Relaxed structures from a DFT study of B on Ga's site next to interstitial H in GaN (P63mc)

They can include metastable forms and reference structures, such as a clean host or a free molecule. Learned potentials proposed many of the starting structures, and made any amorphous part.

A periodic cell (BGa77HN78, charge +1), relaxed in HSE06:
157
Lattice="11.1469 -2.7582 5.178 -1.5924 -8.2745 10.356 6.3697 -5.5163 -10.356" pbc="T T T"
N 7.959 -6.419 -8.383
Ga 6.37 -7.347 -7.758
N 6.369 -7.354 -5.803
N 12.735 -7.352 -5.824
N 9.541 -7.342 -5.809
N 4.791 -4.574 -5.775
Ga 6.373 -9.198 -5.174
Ga 9.549 -9.188 -5.179
Ga 4.78 -6.431 -5.174
Ga 7.949 -6.415 -5.166
Ga 11.141 -6.434 -5.181
N 6.382 -9.201 -3.219
N 9.543 -9.18 -3.226
N 12.734 -9.193 -3.23
N 15.933 -9.169 -3.221
N 4.783 -6.424 -3.219
N 7.929 -6.364 -3.21
N 11.137 -6.431 -3.229
N 3.151 -3.7 -3.215
N 6.269 -3.419 -3.079
Ga 4.781 -10.116 -2.589
Ga 7.976 -10.14 -2.588
Ga 11.136 -10.106 -2.596
Ga 14.344 -10.083 -2.591
Ga 6.373 -7.354 -2.581
Ga 12.729 -7.353 -2.591
Ga 9.533 -7.329 -2.594
Ga 15.93 -7.338 -2.569
Ga 4.715 -4.614 -2.556
Ga 7.929 -4.511 -2.559
N 6.362 -12.873 -0.632
N 4.778 -10.113 -0.637
N 7.965 -10.123 -0.636
N 11.145 -10.118 -0.645
N 14.334 -10.11 -0.635
N 3.182 -7.369 -0.638
N 6.368 -7.356 -0.631
N 12.734 -7.357 -0.638
N 9.55 -7.35 -0.643
N 4.747 -4.621 -0.62
N 7.956 -4.585 -0.628
N 11.151 -4.594 -0.639
N 3.148 -1.853 -0.618
Ga 7.953 -11.958 0.004
Ga 11.143 -11.951 -0.003
Ga 14.334 -11.956 -0.006
Ga 4.769 -11.949 -0.002
Ga 6.373 -9.198 -0.004
Ga 9.556 -9.192 -0.01
Ga 12.736 -9.197 -0.004
Ga 4.765 -6.46 0.012
Ga 7.961 -6.435 -0.006
Ga 11.142 -6.435 -0.002
Ga 14.317 -6.445 0.01
Ga 3.16 -3.692 0.024
Ga 6.345 -3.702 -0.029
Ga 1.57 -0.911 0.021
N 9.556 -14.724 1.923
N 11.143 -11.959 1.944
N 14.332 -11.96 1.944
N 9.565 -9.19 1.942
N 12.738 -9.205 1.949
N 7.967 -6.424 1.942
N 6.362 -3.668 1.918
N 9.563 -3.673 1.943
N 7.956 -11.961 1.958
N 4.774 -11.942 1.956
N 3.185 -9.201 1.956
N 6.379 -9.189 1.952
N 1.616 -6.443 1.968
N 4.77 -6.44 1.964
N 11.142 -6.432 1.951
N 3.179 -3.676 1.967
Ga 6.355 -12.855 2.615
Ga 9.553 -12.88 2.578
Ga 12.733 -12.889 2.561
Ga 4.785 -10.106 2.582
Ga 7.979 -10.115 2.567
Ga 11.148 -10.122 2.586
Ga 14.326 -10.122 2.589
Ga 3.193 -7.376 2.617
Ga 9.551 -7.352 2.582
Ga 12.709 -7.376 2.598
Ga 6.378 -7.341 2.57
Ga 1.594 -4.604 2.602
Ga 4.774 -4.596 2.585
Ga 7.962 -4.585 2.572
Ga 11.145 -4.597 2.593
Ga 3.178 -1.835 2.591
Ga 6.363 -1.841 2.582
N 14.322 -15.617 4.521
N 9.549 -12.874 4.534
N 12.736 -12.885 4.521
N 4.818 -10.088 4.546
N 7.998 -10.113 4.515
N 11.16 -10.123 4.539
N 6.385 -7.321 4.517
N 9.559 -7.349 4.536
N 4.772 -4.595 4.539
N 7.962 -4.576 4.526
N 11.138 -4.592 4.546
N 6.336 -12.835 4.591
N 1.619 -10.113 4.578
N 3.196 -7.401 4.593
N 12.727 -7.367 4.55
N 1.594 -4.614 4.556
Ga 6.429 -9.158 5.092
Ga 12.735 -14.711 5.183
Ga 11.149 -11.961 5.172
Ga 14.325 -11.964 5.174
Ga 4.758 -11.882 5.238
Ga 7.965 -11.943 5.17
Ga 3.234 -9.244 5.238
Ga 9.58 -9.188 5.165
Ga 12.745 -9.206 5.188
Ga 1.602 -6.456 5.194
Ga 4.783 -6.435 5.172
Ga 7.978 -6.411 5.162
Ga 11.145 -6.431 5.183
Ga 6.366 -3.674 5.173
Ga 9.55 -3.66 5.174
N 6.582 -9.066 7.034
N 12.737 -14.709 7.142
N 11.151 -11.958 7.134
N 7.95 -11.934 7.127
N 9.607 -9.18 7.12
N 1.636 -6.497 7.149
N 4.779 -6.449 7.128
N 7.998 -6.393 7.117
N 11.162 -6.425 7.136
H 5.748 -9.545 7.334
N 3.359 -9.409 7.277
Ga 9.551 -12.872 7.763
Ga 12.745 -12.873 7.785
Ga 1.55 -10.162 7.801
Ga 8.049 -10.11 7.752
Ga 11.174 -10.117 7.77
Ga 0.004 -7.361 7.775
Ga 3.239 -7.425 7.801
Ga 6.411 -7.273 7.751
Ga 9.573 -7.341 7.762
B 4.271 -10.405 7.979
N 4.651 -10.186 9.438
N 7.952 -10.116 9.694
N 11.148 -10.117 9.726
N 3.183 -7.369 9.732
N 6.359 -7.361 9.693
N 9.555 -7.356 9.715
Ga 6.335 -9.213 10.249
Ga 3.15 -9.205 10.331
Ga 7.967 -11.951 10.353
Ga 11.155 -11.954 10.357
Ga 9.554 -9.191 10.353
N 6.339 -9.213 12.22
N 11.167 -11.958 12.312
N 9.56 -9.198 12.303
Ga 7.95 -10.106 12.918

A periodic cell (BGa77HN78, charge +1), relaxed in DD-r2SCAN (18.4% exact exchange):
157
Lattice="11.0986 -2.7462 5.1569 -1.5855 -8.2385 10.3138 6.342 -5.4924 -10.3138" pbc="T T T"
N 7.925 -6.391 -8.349
Ga 6.343 -7.315 -7.726
N 6.342 -7.322 -5.78
N 9.5 -7.31 -5.786
N 12.68 -7.32 -5.8
N 4.771 -4.555 -5.752
Ga 6.346 -9.158 -5.152
Ga 9.508 -9.148 -5.158
Ga 4.76 -6.403 -5.153
Ga 11.094 -6.406 -5.159
Ga 7.915 -6.387 -5.145
N 6.355 -9.162 -3.206
N 12.679 -9.153 -3.217
N 9.502 -9.14 -3.212
N 15.864 -9.129 -3.208
N 4.763 -6.398 -3.207
N 11.089 -6.403 -3.216
N 7.895 -6.337 -3.197
N 3.138 -3.684 -3.201
N 6.244 -3.408 -3.068
Ga 4.761 -10.072 -2.578
Ga 7.941 -10.096 -2.577
Ga 11.088 -10.063 -2.585
Ga 14.282 -10.039 -2.58
Ga 6.346 -7.323 -2.57
Ga 9.492 -7.297 -2.583
Ga 12.675 -7.321 -2.58
Ga 15.862 -7.306 -2.557
Ga 4.696 -4.596 -2.547
Ga 7.896 -4.492 -2.549
N 6.335 -12.817 -0.629
N 4.758 -10.069 -0.634
N 7.931 -10.079 -0.633
N 11.098 -10.074 -0.643
N 14.272 -10.066 -0.633
N 3.169 -7.337 -0.636
N 6.341 -7.324 -0.629
N 9.509 -7.318 -0.641
N 12.679 -7.325 -0.635
N 4.728 -4.6 -0.618
N 7.922 -4.565 -0.626
N 11.103 -4.574 -0.636
N 3.136 -1.845 -0.616
Ga 4.749 -11.898 -0.002
Ga 7.919 -11.906 0.004
Ga 11.095 -11.899 -0.002
Ga 14.272 -11.904 -0.005
Ga 6.345 -9.158 -0.003
Ga 9.515 -9.152 -0.009
Ga 12.681 -9.157 -0.003
Ga 4.745 -6.431 0.013
Ga 7.927 -6.407 -0.006
Ga 11.095 -6.407 -0.002
Ga 14.256 -6.417 0.01
Ga 3.147 -3.676 0.024
Ga 6.319 -3.686 -0.026
Ga 1.564 -0.907 0.021
N 9.515 -14.66 1.916
N 4.754 -11.89 1.948
N 7.922 -11.909 1.949
N 11.096 -11.907 1.936
N 14.27 -11.909 1.936
N 3.171 -9.161 1.948
N 9.524 -9.15 1.934
N 12.683 -9.165 1.941
N 6.352 -9.149 1.944
N 7.933 -6.396 1.934
N 11.094 -6.404 1.943
N 6.335 -3.652 1.912
N 9.522 -3.657 1.935
N 1.61 -6.415 1.96
N 4.75 -6.412 1.955
N 3.166 -3.66 1.959
Ga 6.328 -12.799 2.605
Ga 9.512 -12.824 2.568
Ga 12.678 -12.833 2.551
Ga 4.765 -10.062 2.572
Ga 7.945 -10.072 2.557
Ga 11.101 -10.078 2.576
Ga 14.265 -10.079 2.579
Ga 3.18 -7.343 2.607
Ga 6.351 -7.309 2.56
Ga 9.511 -7.32 2.572
Ga 12.655 -7.344 2.588
Ga 1.588 -4.584 2.592
Ga 4.754 -4.576 2.575
Ga 7.929 -4.565 2.562
Ga 11.097 -4.577 2.583
Ga 3.165 -1.827 2.581
Ga 6.337 -1.833 2.572
N 14.261 -15.55 4.503
N 9.508 -12.818 4.516
N 12.682 -12.829 4.503
N 7.964 -10.069 4.497
N 11.112 -10.079 4.52
N 4.798 -10.044 4.528
N 6.358 -7.289 4.498
N 9.518 -7.317 4.517
N 12.673 -7.335 4.531
N 1.588 -4.594 4.537
N 4.752 -4.575 4.521
N 7.928 -4.557 4.507
N 11.091 -4.572 4.527
N 6.309 -12.78 4.572
N 1.613 -10.069 4.56
N 3.182 -7.368 4.574
Ga 7.931 -11.891 5.15
Ga 6.401 -9.118 5.071
Ga 9.539 -9.149 5.145
Ga 7.944 -6.383 5.142
Ga 12.68 -14.647 5.162
Ga 11.102 -11.909 5.151
Ga 14.264 -11.912 5.153
Ga 4.739 -11.831 5.217
Ga 3.22 -9.203 5.217
Ga 12.69 -9.166 5.168
Ga 1.595 -6.428 5.174
Ga 4.763 -6.407 5.152
Ga 11.097 -6.403 5.162
Ga 6.339 -3.658 5.152
Ga 9.509 -3.644 5.154
N 6.555 -9.027 7.004
N 12.682 -14.646 7.113
N 7.916 -11.883 7.098
N 11.103 -11.906 7.105
N 9.565 -9.14 7.091
N 1.629 -6.469 7.12
N 4.758 -6.421 7.099
N 7.964 -6.366 7.088
N 11.114 -6.398 7.107
N 3.342 -9.365 7.246
H 5.724 -9.504 7.3
Ga 9.51 -12.816 7.732
Ga 8.014 -10.067 7.722
Ga 11.126 -10.073 7.739
Ga 0.004 -7.329 7.744
Ga 9.532 -7.309 7.731
Ga 6.383 -7.241 7.721
Ga 12.691 -12.817 7.754
Ga 1.543 -10.117 7.769
Ga 3.225 -7.393 7.769
B 4.254 -10.359 7.947
N 4.634 -10.14 9.404
N 7.917 -10.072 9.655
N 11.1 -10.073 9.686
N 3.17 -7.337 9.693
N 6.332 -7.329 9.654
N 9.514 -7.324 9.675
Ga 6.306 -9.174 10.208
Ga 7.933 -11.9 10.312
Ga 11.107 -11.902 10.315
Ga 3.137 -9.164 10.291
Ga 9.512 -9.151 10.311
N 6.312 -9.174 12.171
N 11.119 -11.906 12.262
N 9.518 -9.158 12.253
Ga 7.915 -10.062 12.866

A periodic cell (BGa77HN78, charge +1), relaxed in r2SCAN:
157
Lattice="11.1433 -2.7573 5.1844 -1.5919 -8.2718 10.3687 6.3676 -5.5145 -10.3687" pbc="T T T"
N 7.956 -6.417 -8.394
Ga 6.368 -7.345 -7.766
N 6.368 -7.352 -5.812
N 9.539 -7.34 -5.818
N 12.731 -7.349 -5.832
N 4.79 -4.573 -5.784
Ga 6.372 -9.195 -5.179
Ga 9.546 -9.185 -5.185
Ga 4.779 -6.429 -5.18
Ga 7.947 -6.413 -5.171
Ga 11.138 -6.432 -5.186
N 6.381 -9.199 -3.224
N 9.54 -9.177 -3.231
N 12.73 -9.19 -3.235
N 15.928 -9.166 -3.226
N 4.783 -6.423 -3.225
N 7.927 -6.363 -3.216
N 11.134 -6.429 -3.234
N 3.151 -3.699 -3.219
N 6.269 -3.42 -3.085
Ga 4.78 -10.112 -2.591
Ga 7.974 -10.137 -2.59
Ga 11.133 -10.103 -2.598
Ga 14.339 -10.08 -2.593
Ga 6.372 -7.353 -2.583
Ga 12.726 -7.351 -2.593
Ga 9.531 -7.326 -2.595
Ga 15.925 -7.336 -2.571
Ga 4.716 -4.614 -2.559
Ga 7.927 -4.51 -2.562
N 6.361 -12.868 -0.633
N 4.777 -10.11 -0.639
N 7.963 -10.119 -0.638
N 11.142 -10.114 -0.647
N 14.33 -10.107 -0.637
N 3.181 -7.366 -0.64
N 6.366 -7.354 -0.633
N 12.73 -7.355 -0.64
N 9.548 -7.348 -0.645
N 4.747 -4.619 -0.621
N 7.955 -4.585 -0.629
N 11.149 -4.593 -0.64
N 3.148 -1.852 -0.619
Ga 7.951 -11.954 0.005
Ga 14.33 -11.952 -0.004
Ga 4.768 -11.946 -0.001
Ga 11.14 -11.947 -0.001
Ga 6.371 -9.195 -0.002
Ga 9.553 -9.189 -0.008
Ga 12.732 -9.194 -0.002
Ga 4.764 -6.458 0.014
Ga 7.959 -6.433 -0.005
Ga 11.139 -6.433 -0.001
Ga 14.313 -6.443 0.011
Ga 3.16 -3.691 0.025
Ga 6.345 -3.701 -0.026
Ga 1.57 -0.911 0.022
N 9.554 -14.719 1.925
N 11.14 -11.954 1.946
N 14.328 -11.956 1.946
N 9.562 -9.187 1.943
N 7.965 -6.422 1.943
N 6.361 -3.667 1.921
N 9.561 -3.672 1.945
N 7.954 -11.957 1.959
N 4.773 -11.938 1.958
N 3.184 -9.198 1.957
N 6.377 -9.186 1.954
N 12.734 -9.202 1.95
N 1.616 -6.441 1.969
N 4.769 -6.438 1.965
N 11.139 -6.43 1.952
N 3.179 -3.675 1.969
Ga 6.353 -12.851 2.619
Ga 9.55 -12.875 2.583
Ga 12.73 -12.885 2.565
Ga 4.784 -10.103 2.587
Ga 7.977 -10.112 2.572
Ga 11.145 -10.118 2.591
Ga 14.322 -10.119 2.593
Ga 3.193 -7.373 2.621
Ga 12.706 -7.374 2.603
Ga 6.376 -7.338 2.575
Ga 9.549 -7.35 2.587
Ga 1.594 -4.602 2.607
Ga 4.773 -4.595 2.59
Ga 7.961 -4.584 2.577
Ga 11.143 -4.596 2.598
Ga 3.177 -1.834 2.596
Ga 6.362 -1.841 2.586
N 14.318 -15.612 4.526
N 9.547 -12.87 4.539
N 12.733 -12.88 4.526
N 7.996 -10.11 4.52
N 11.156 -10.119 4.544
N 6.384 -7.318 4.522
N 9.557 -7.347 4.541
N 4.771 -4.593 4.544
N 7.96 -4.575 4.53
N 6.334 -12.832 4.595
N 1.619 -10.11 4.582
N 4.817 -10.085 4.55
N 3.195 -7.398 4.597
N 12.724 -7.365 4.555
N 1.594 -4.612 4.56
N 11.136 -4.59 4.55
Ga 6.426 -9.155 5.1
Ga 12.731 -14.706 5.19
Ga 11.146 -11.957 5.18
Ga 14.321 -11.96 5.182
Ga 4.758 -11.879 5.246
Ga 7.962 -11.939 5.178
Ga 3.233 -9.24 5.246
Ga 9.578 -9.186 5.173
Ga 12.741 -9.203 5.196
Ga 1.601 -6.453 5.202
Ga 4.782 -6.433 5.18
Ga 7.976 -6.409 5.17
Ga 11.142 -6.429 5.191
Ga 6.364 -3.673 5.18
Ga 9.547 -3.659 5.182
N 6.581 -9.063 7.041
N 12.733 -14.705 7.15
N 11.147 -11.954 7.141
N 7.948 -11.931 7.134
N 9.604 -9.177 7.128
N 4.777 -6.447 7.135
N 7.996 -6.392 7.125
N 11.158 -6.424 7.144
N 1.635 -6.495 7.157
H 5.745 -9.543 7.343
N 3.359 -9.404 7.284
Ga 9.548 -12.868 7.774
Ga 12.742 -12.869 7.796
Ga 1.55 -10.158 7.812
Ga 8.047 -10.108 7.764
Ga 11.171 -10.114 7.781
Ga 0.005 -7.359 7.786
Ga 3.238 -7.423 7.811
Ga 6.409 -7.27 7.763
Ga 9.57 -7.339 7.773
B 4.274 -10.4 7.987
N 4.651 -10.182 9.45
N 7.95 -10.113 9.705
N 11.144 -10.114 9.737
N 3.183 -7.366 9.744
N 6.357 -7.358 9.704
N 9.552 -7.353 9.726
Ga 3.15 -9.201 10.347
Ga 6.331 -9.211 10.262
Ga 11.152 -11.95 10.37
Ga 7.966 -11.948 10.367
Ga 9.551 -9.188 10.367
N 6.338 -9.21 12.234
N 11.164 -11.954 12.326
N 9.557 -9.195 12.318
Ga 7.947 -10.103 12.935
